Relaxed crystal structures

FeNiGe (Cmcm), relaxed in r2SCAN:
{"group": "Cmcm", "cell": {"a": 3.655, "b": 8.339, "c": 4.903}, "sites": [["Fe", "4c", 0, 0.3062, 0.25], ["Ni", "4a", 0, 0, 0], ["Ge", "4c", 0, 0.6162, 0.25]]}

FeNiGe (P-62m), relaxed in r2SCAN:
{"group": "P-62m", "cell": {"a": 6.081, "c": 3.549}, "sites": [["Fe", "3g", 0.5889, 0, 0.5], ["Ni", "3f", 0.2511, 0, 0], ["Ge", "2c", "1/3", "2/3", 0], ["Ge", "1b", 0, 0, 0.5]]}

FeNiGe (Pnma), relaxed in r2SCAN:
{"group": "Pnma", "cell": {"a": 6.574, "b": 2.907, "c": 7.778}, "sites": [["Fe", "4c", 0.0344, 0.25, 0.6264], ["Ni", "4c", 0.1339, 0.25, 0.0902], ["Ge", "4c", 0.2823, 0.25, 0.3601]]}

MnCuGe (Pnma), relaxed in r2SCAN:
{"group": "Pnma", "cell": {"a": 6.037, "b": 3.877, "c": 7.256}, "sites": [["Mn", "4c", 0.031, 0.25, 0.6797], ["Cu", "4c", 0.1478, 0.25, 0.0486], ["Ge", "4c", 0.2512, 0.25, 0.3679]]}

MnCuGe (Cmcm), relaxed in r2SCAN:
{"group": "Cmcm", "cell": {"a": 3.847, "b": 8.58, "c": 5.034}, "sites": [["Mn", "4c", 0, 0.3054, 0.25], ["Cu", "4a", 0, 0, 0], ["Ge", "4c", 0, 0.6141, 0.25]]}

MnCuGe (P3m1), relaxed in r2SCAN:
{"group": "P3m1", "cell": {"a": 4.078, "c": 10.093}, "sites": [["Mn", "1a", 0, 0, 0], ["Ge", "1b", "1/3", "2/3", 0.0893], ["Cu", "1c", "2/3", "1/3", 0.1698], ["Mn", "1b", "1/3", "2/3", 0.3396], ["Ge", "1c", "2/3", "1/3", 0.4197], ["Cu", "1a", 0, 0, 0.5054], ["Mn", "1c", "2/3", "1/3", 0.6693], ["Cu", "1a", 0, 0, 0.7543], ["Ge", "1b", "1/3", "2/3", 0.8212]]}

MnCuGe (R3m), relaxed in r2SCAN:
{"group": "R3m", "cell": {"a": 4.071, "c": 40.177}, "sites": [["Mn", "3a", 0, 0, 0], ["Ge", "3a", 0, 0, 0.6897], ["Cu", "3a", 0, 0, 0.3766], ["Mn", "3a", 0, 0, 0.7525], ["Ge", "3a", 0, 0, 0.4393], ["Cu", "3a", 0, 0, 0.1273], ["Mn", "3a", 0, 0, 0.5023], ["Cu", "3a", 0, 0, 0.1891], ["Ge", "3a", 0, 0, 0.8756], ["Mn", "3a", 0, 0, 0.2504], ["Cu", "3a", 0, 0, 0.9383], ["Ge", "3a", 0, 0, 0.6234]]}
